Relaxed structures: Pnma PdSi(011) on R-3m MgB9N(10-11)

2 cells of PdSi(011) on 2 of MgB9N(10-11), with [100] along [1-210]; the film is strained by −2.2% and −2.7% in the plane and +2.6% along its normal. The learned potential PET-MAD placed the film on the substrate, for up to three pairs of terminations. DFT then relaxed up to 6 Å on each side of the interface, with the rest of the substrate held and the rest of the film rigid, and the same atoms of each slab alone.

The interface (144 B, 16 Mg, 16 N, 32 Pd and 32 Si atoms), relaxed in r2SCAN+rVV10:
240
Lattice="5.4759 0 0 0 13.6793 0 0 0 43.2" pbc="T T F"
B 0 3.509 6.926
B 2.738 10.348 6.926
B 1.938 5.949 7.028
B 3.539 5.95 7.029
B 0.801 12.79 7.029
B 4.676 12.789 7.028
B 5.473 0.468 7.074
B 2.735 7.307 7.074
N 2.739 2.497 7.174
N 0.001 9.336 7.174
Mg 2.743 0.503 7.395
Mg 0.005 7.343 7.395
B 0.905 4.779 7.598
B 4.576 4.781 7.595
B 1.838 11.621 7.595
B 3.643 11.619 7.598
B 0.001 2.02 7.707
B 1.503 3.036 7.658
B 3.973 3.034 7.662
B 2.739 8.86 7.707
B 1.235 9.874 7.662
B 4.241 9.876 7.658
B 0.001 5.128 9.122
B 2.739 11.968 9.122
B 0.882 2.346 9.249
B 4.595 2.346 9.25
B 1.454 4.06 9.183
B 4.024 4.062 9.183
B 1.857 9.186 9.25
B 3.62 9.186 9.249
B 1.286 10.902 9.183
B 4.191 10.9 9.183
Mg 2.738 6.588 9.425
Mg 0 13.428 9.425
N 2.739 4.525 9.822
N 0.001 11.364 9.822
B 0 6.608 9.915
B 2.738 13.448 9.915
B 1.866 1.265 10.083
B 3.609 1.268 10.085
B 0.001 3.638 10.12
B 0.871 8.107 10.085
B 4.604 8.105 10.083
B 2.739 10.478 10.12
B 2.738 4.572 11.323
B 0 11.412 11.323
B 1.867 0.094 11.381
B 3.609 0.094 11.381
B 0.871 6.933 11.381
B 4.604 6.933 11.381
B 2.738 1.615 11.536
B 0 8.454 11.536
N 0 3.639 11.646
N 2.738 10.479 11.646
Mg 0 1.61 12.128
Mg 2.738 8.45 12.128
B 1.853 5.843 12.222
B 3.623 5.843 12.222
B 0.885 12.683 12.222
B 4.591 12.683 12.222
B 2.738 3.097 12.349
B 1.283 4.141 12.288
B 4.193 4.141 12.288
B 0 9.937 12.349
B 1.455 10.981 12.288
B 4.021 10.981 12.288
B 2.738 6.198 13.714
B 0 13.037 13.714
B 1.853 3.452 13.841
B 3.623 3.452 13.841
B 1.283 5.154 13.774
B 4.193 5.154 13.774
B 0.885 10.291 13.841
B 4.591 10.291 13.841
B 1.455 11.994 13.774
B 4.021 11.994 13.774
Mg 2.738 0.846 13.934
Mg 0 7.685 13.934
N 0 5.656 14.416
N 2.738 12.496 14.416
B 0 0.841 14.526
B 2.738 7.68 14.526
B 0.871 2.362 14.682
B 4.604 2.362 14.682
B 2.738 4.723 14.74
B 1.867 9.202 14.682
B 3.609 9.202 14.682
B 0 11.563 14.74
B 0 5.668 15.937
B 2.738 12.508 15.937
B 0.871 1.19 15.995
B 4.604 1.19 15.995
B 1.867 8.029 15.995
B 3.609 8.029 15.995
B 0 2.711 16.15
B 2.738 9.55 16.15
N 2.738 4.735 16.26
N 0 11.575 16.26
Mg 2.738 2.706 16.742
Mg 0 9.546 16.742
B 1.853 0.1 16.836
B 3.623 0.1 16.836
B 0.885 6.939 16.836
B 4.591 6.939 16.836
B 1.455 5.237 16.902
B 4.021 5.237 16.902
B 1.283 12.077 16.902
B 4.193 12.077 16.902
B 0 4.193 16.963
B 2.738 11.033 16.963
B 2.738 0.454 18.327
B 0 7.294 18.327
B 1.455 6.25 18.388
B 4.021 6.25 18.388
B 1.283 13.09 18.388
B 4.193 13.09 18.388
Mg 0 1.942 18.548
B 0.885 4.548 18.454
B 4.591 4.548 18.454
Mg 2.738 8.781 18.548
B 1.853 11.387 18.454
B 3.623 11.387 18.454
N 2.738 6.752 19.03
N 0 13.592 19.03
B 2.738 1.937 19.14
B 0 8.776 19.14
B 1.867 3.458 19.296
B 3.609 3.458 19.296
B 0.871 10.298 19.296
B 4.604 10.298 19.296
B 0 5.819 19.354
B 2.738 12.659 19.354
B 5.471 13.601 20.547
B 1.865 2.288 20.601
B 3.597 2.288 20.618
B 2.746 6.777 20.556
B 0.873 9.13 20.606
B 4.612 9.129 20.614
B 2.742 3.813 20.758
B 5.475 10.651 20.757
N 0.005 5.857 20.865
N 2.738 12.676 20.875
Mg 0.051 3.816 21.272
Mg 2.711 10.632 21.251
B 0.868 1.204 21.426
B 4.577 1.195 21.458
B 4.205 6.343 21.526
B 1.285 6.353 21.506
B 1.862 8.062 21.466
B 3.631 8.053 21.48
B 1.447 13.164 21.498
B 4.022 13.164 21.524
B 2.745 5.294 21.564
B 5.473 12.122 21.588
B 1.44 0.497 22.93
B 5.47 1.537 22.947
B 4.028 0.482 23.025
B 1.844 5.638 23.039
B 1.257 7.357 23.015
B 2.745 8.38 22.998
B 3.646 5.633 23.077
B 4.226 7.338 23.067
Mg 5.303 9.79 23.102
B 0.89 12.478 23.08
B 4.585 12.485 23.105
Mg 2.857 3.022 23.283
N 2.715 0.906 23.655
B 5.417 3.048 23.658
B 0.834 4.489 23.719
B 4.645 4.465 23.738
N 0.011 7.845 23.665
B 2.876 9.907 23.712
B 3.603 11.315 23.791
B 2.724 6.868 23.89
B 1.841 11.313 23.864
B 0.043 0.107 23.966
Si 2.228 0.276 25.238
Si 1.108 3.443 25.5
Si 1.138 10.296 25.501
Si 2.138 6.851 25.729
Pd 2.938 11.777 25.936
Pd 0.159 8.234 25.988
Pd 0.201 1.244 26.069
Pd 2.984 4.739 26.516
Pd 0.294 5.462 26.569
Pd 0.234 12.247 26.645
Pd 2.878 2.029 26.687
Pd 2.837 8.943 26.669
Si 4.796 3.316 27.294
Si 3.992 6.871 27.349
Si 4.657 10.258 27.272
Si 3.897 13.644 27.295
Si 1.088 8.676 28.336
Si 1.991 12.106 28.328
Si 1.133 1.833 28.406
Si 1.903 5.289 28.514
Pd 2.947 3.24 29.296
Pd 0.108 6.655 29.306
Pd 2.927 10.084 29.293
Pd 0.16 13.482 29.259
Pd 0.196 10.664 29.536
Pd 2.892 0.4 29.581
Pd 0.201 3.819 29.62
Pd 2.862 7.282 29.6
Si 4.677 1.777 30.447
Si 3.864 5.224 30.445
Si 4.68 8.656 30.448
Si 3.879 12.04 30.436
Si 1.119 0.214 31.485
Si 1.962 3.636 31.484
Si 1.119 7.053 31.485
Si 1.962 10.475 31.484
Pd 2.93 1.582 32.301
Pd 0.151 5.002 32.302
Pd 2.93 8.422 32.301
Pd 0.151 11.841 32.302
Pd 0.206 2.202 32.663
Pd 2.877 5.622 32.665
Pd 0.206 9.042 32.663
Pd 2.877 12.462 32.665
Si 4.687 0.144 33.486
Si 3.869 3.563 33.489
Si 4.687 6.984 33.486
Si 3.869 10.402 33.489
Si 1.948 2.076 34.589
Si 1.136 5.492 34.59
Si 1.948 8.916 34.589
Si 1.136 12.331 34.59
Pd 2.975 0.031 35.288
Pd 0.106 3.451 35.287
Pd 2.975 6.871 35.288
Pd 0.106 10.291 35.287
Pd 0.178 0.701 35.589
Pd 2.908 4.123 35.599
Pd 0.178 7.54 35.589
Pd 2.908 10.962 35.599
Si 3.8 2.038 36.391
Si 4.765 5.462 36.395
Si 3.8 8.878 36.391
Si 4.765 12.301 36.395

The strained slab of Pnma PdSi(011) alone (32 Pd and 32 Si atoms), relaxed in r2SCAN+rVV10:
64
Lattice="5.4759 0 0 0 13.6793 0 0 0 24" pbc="T T F"
Si 2.032 0.028 6.476
Si 1.085 3.448 6.476
Si 2.032 6.868 6.476
Si 1.085 10.287 6.476
Pd 0.187 1.377 7.345
Pd 2.929 4.797 7.344
Pd 0.187 8.217 7.344
Pd 2.929 11.637 7.344
Pd 2.861 2.054 7.607
Pd 0.255 5.474 7.607
Pd 2.861 8.894 7.608
Pd 0.255 12.313 7.607
Si 3.89 0.005 8.32
Si 4.702 3.425 8.32
Si 3.89 6.845 8.32
Si 4.702 10.265 8.32
Si 1.178 1.946 9.434
Si 1.938 5.366 9.433
Si 1.178 8.786 9.434
Si 1.938 12.206 9.433
Pd 2.964 3.326 10.293
Pd 0.152 6.746 10.293
Pd 2.964 10.166 10.293
Pd 0.152 13.586 10.293
Pd 2.897 0.502 10.624
Pd 0.219 3.922 10.624
Pd 2.897 7.342 10.624
Pd 0.219 10.762 10.624
Si 4.699 1.885 11.462
Si 3.893 5.305 11.463
Si 4.698 8.725 11.462
Si 3.893 12.145 11.463
Si 1.136 0.328 12.503
Si 1.979 3.75 12.502
Si 1.136 7.168 12.503
Si 1.979 10.59 12.502
Pd 2.947 1.697 13.319
Pd 0.168 5.116 13.32
Pd 2.947 8.536 13.319
Pd 0.168 11.956 13.32
Pd 0.223 2.317 13.681
Pd 2.894 5.737 13.683
Pd 0.223 9.156 13.681
Pd 2.894 12.576 13.683
Si 4.704 0.259 14.504
Si 3.886 3.677 14.508
Si 4.704 7.099 14.504
Si 3.886 10.517 14.508
Si 1.965 2.191 15.607
Si 1.153 5.606 15.608
Si 1.965 9.03 15.607
Si 1.153 12.446 15.608
Pd 2.992 0.146 16.307
Pd 0.123 3.566 16.305
Pd 2.992 6.986 16.307
Pd 0.123 10.405 16.305
Pd 0.195 0.815 16.607
Pd 2.925 4.237 16.617
Pd 0.195 7.655 16.607
Pd 2.925 11.077 16.617
Si 3.817 2.153 17.409
Si 4.782 5.576 17.413
Si 3.817 8.992 17.409
Si 4.782 12.416 17.413

The interface (144 B, 16 Mg, 16 N, 32 Pd and 32 Si atoms), relaxed in r2SCAN+rVV10:
240
Lattice="5.4759 0 0 0 13.6793 0 0 0 43.2" pbc="T T F"
B 2.741 3.965 6.942
B 0.004 10.804 6.942
B 1.91 1.236 7.044
B 3.565 1.236 7.043
B 1.347 2.937 6.997
B 4.13 2.938 6.997
B 0.827 8.076 7.043
B 4.648 8.076 7.044
B 1.391 9.778 6.997
B 4.085 9.777 6.997
Mg 5.465 5.531 7.19
Mg 2.728 12.371 7.19
N 0.002 3.392 7.484
N 2.74 10.232 7.484
B 2.738 5.515 7.551
B 0 12.354 7.551
B 0.849 0.159 7.717
B 4.624 0.156 7.717
B 1.886 6.996 7.717
B 3.587 6.999 7.717
B 2.738 2.495 7.936
B 0 9.335 7.936
B 0.001 3.464 9.024
B 2.739 10.303 9.024
B 1.875 5.846 9.064
B 3.603 5.848 9.065
B 0.865 12.687 9.065
B 4.613 12.686 9.064
B 0 0.511 9.218
B 2.738 7.351 9.218
N 2.739 2.559 9.434
N 0.001 9.398 9.434
Mg 2.738 0.518 9.767
Mg 0 7.358 9.767
B 0.885 4.764 9.906
B 4.592 4.764 9.905
B 1.854 11.603 9.905
B 3.623 11.603 9.906
B 0.001 1.99 10.045
B 1.454 3.056 10.015
B 4.023 3.057 10.015
B 2.739 8.829 10.045
B 1.285 9.897 10.015
B 4.192 9.896 10.015
B 0 5.102 11.405
B 2.738 11.941 11.405
B 0.885 2.356 11.532
B 4.591 2.356 11.532
B 1.455 4.058 11.465
B 4.021 4.058 11.465
B 1.853 9.195 11.532
B 3.623 9.195 11.532
B 1.283 10.898 11.465
B 4.193 10.898 11.465
Mg 2.738 6.589 11.625
Mg 0 13.429 11.625
N 2.738 4.56 12.107
N 0 11.4 12.107
B 0 6.584 12.217
B 2.738 13.424 12.217
B 1.867 1.266 12.373
B 3.609 1.266 12.373
B 0 3.627 12.431
B 0.871 8.106 12.373
B 4.604 8.106 12.373
B 2.738 10.467 12.431
B 2.738 4.572 13.627
B 0 11.412 13.627
B 1.867 0.094 13.686
B 3.609 0.094 13.686
B 0.871 6.933 13.686
B 4.604 6.933 13.686
B 2.738 1.615 13.841
B 0 8.454 13.841
N 0 3.639 13.951
N 2.738 10.479 13.951
Mg 0 1.61 14.433
Mg 2.738 8.45 14.433
B 1.853 5.843 14.527
B 3.623 5.843 14.527
B 0.885 12.683 14.527
B 4.591 12.683 14.527
B 1.283 4.141 14.593
B 4.193 4.141 14.593
B 1.455 10.981 14.593
B 4.021 10.981 14.593
B 2.738 3.097 14.654
B 0 9.937 14.654
B 2.738 6.198 16.018
B 0 13.037 16.018
B 1.853 3.452 16.145
B 3.623 3.452 16.145
B 1.283 5.154 16.079
B 4.193 5.154 16.079
B 0.885 10.291 16.145
B 4.591 10.291 16.145
B 1.455 11.994 16.079
B 4.021 11.994 16.079
Mg 2.738 0.846 16.239
Mg 0 7.685 16.239
N 0 5.656 16.721
N 2.738 12.496 16.721
B 0 0.841 16.831
B 2.738 7.68 16.831
B 0.871 2.362 16.987
B 4.604 2.362 16.987
B 2.738 4.723 17.045
B 1.867 9.202 16.987
B 3.609 9.202 16.987
B 0 11.563 17.045
B 0 5.668 18.241
B 2.738 12.508 18.241
B 0.871 1.19 18.299
B 4.604 1.19 18.299
B 1.867 8.029 18.299
B 3.609 8.029 18.299
B 0 2.711 18.455
B 2.738 9.55 18.455
N 2.738 4.735 18.565
N 0 11.575 18.565
Mg 2.738 2.706 19.047
Mg 0 9.546 19.047
B 1.853 0.1 19.141
B 3.623 0.1 19.141
B 0.885 6.939 19.141
B 4.591 6.939 19.141
B 1.455 5.237 19.207
B 4.021 5.237 19.207
B 1.283 12.077 19.207
B 4.193 12.077 19.207
B 0 4.193 19.268
B 2.738 11.033 19.268
B 2.738 0.451 20.638
B 5.474 7.288 20.62
B 1.445 6.247 20.705
B 4.009 6.258 20.7
B 3.641 11.388 20.739
B 1.303 13.08 20.683
B 4.201 13.094 20.688
Mg 5.459 1.94 20.804
B 0.866 4.551 20.779
B 4.57 4.553 20.758
B 1.874 11.379 20.756
Mg 2.765 8.799 20.902
N 0.027 13.609 21.284
B 2.692 1.946 21.426
N 2.723 6.737 21.374
B 0.034 8.764 21.387
B 0.907 10.259 21.545
B 4.638 10.282 21.505
B 1.832 3.454 21.632
B 3.572 3.459 21.578
B 5.454 5.846 21.661
B 2.754 12.636 21.681
B 4.597 9.146 22.811
B 0.052 13.626 22.788
B 3.595 2.27 22.863
B 2.72 6.804 22.898
B 0.843 9.121 22.91
B 1.893 2.282 22.979
B 0.001 10.637 22.958
B 2.756 3.789 23.108
N 5.437 5.907 23.194
Mg 5.392 3.756 23.334
N 2.758 12.642 23.25
B 4.603 1.159 23.599
B 0.002 12.14 23.639
B 3.589 8.12 23.7
B 4.083 13.177 23.701
B 0.911 1.167 23.794
B 1.29 6.35 23.837
B 4.147 6.376 23.824
B 1.844 8.083 23.828
Mg 2.699 10.538 23.761
B 1.449 13.167 23.81
B 2.743 5.294 23.877
Si 4.745 8.456 25.347
Si 4.979 1.49 25.482
Si 0.277 11.986 25.534
Si 0.741 5.073 25.558
Pd 1.288 7.293 26.008
Pd 1.431 0.325 26.195
Pd 4.197 3.659 26.164
Pd 4.137 6.37 26.409
Pd 4.018 10.523 26.42
Pd 1.256 9.983 26.524
Pd 1.363 3.06 26.616
Pd 4.149 13.312 26.786
Si 3.175 1.745 27.33
Si 3.063 8.452 27.322
Si 2.267 11.96 27.305
Si 2.391 5.107 27.374
Si 0.369 6.704 28.271
Si 5.097 3.259 28.405
Si 0.45 13.519 28.427
Si 5.084 10.065 28.498
Pd 4.102 5.297 29.226
Pd 1.423 8.7 29.232
Pd 1.423 1.904 29.293
Pd 4.084 12.109 29.33
Pd 4.163 1.276 29.588
Pd 1.359 4.739 29.613
Pd 4.157 8.085 29.626
Pd 1.355 11.524 29.596
Si 3.166 3.326 30.437
Si 2.348 6.753 30.459
Si 3.142 10.13 30.45
Si 2.354 13.577 30.451
Si 0.435 1.474 31.488
Si 5.068 4.896 31.489
Si 0.435 8.313 31.488
Si 5.068 11.735 31.489
Pd 4.099 0.108 32.306
Pd 1.403 3.527 32.305
Pd 4.099 6.947 32.306
Pd 1.403 10.367 32.305
Pd 4.155 2.908 32.667
Pd 1.349 6.327 32.669
Pd 4.155 9.747 32.667
Pd 1.349 13.167 32.669
Si 2.341 1.547 33.493
Si 3.159 4.965 33.49
Si 2.341 8.386 33.493
Si 3.159 11.805 33.49
Si 0.421 3.033 34.593
Si 5.085 6.457 34.594
Si 0.421 9.873 34.593
Si 5.085 13.297 34.594
Pd 4.054 1.658 35.291
Pd 1.448 5.078 35.293
Pd 4.054 8.498 35.291
Pd 1.448 11.918 35.293
Pd 1.38 0.987 35.603
Pd 4.126 4.409 35.593
Pd 1.38 7.827 35.603
Pd 4.126 11.248 35.593
Si 2.272 3.071 36.395
Si 3.237 6.487 36.399
Si 2.272 9.911 36.395
Si 3.237 13.327 36.399
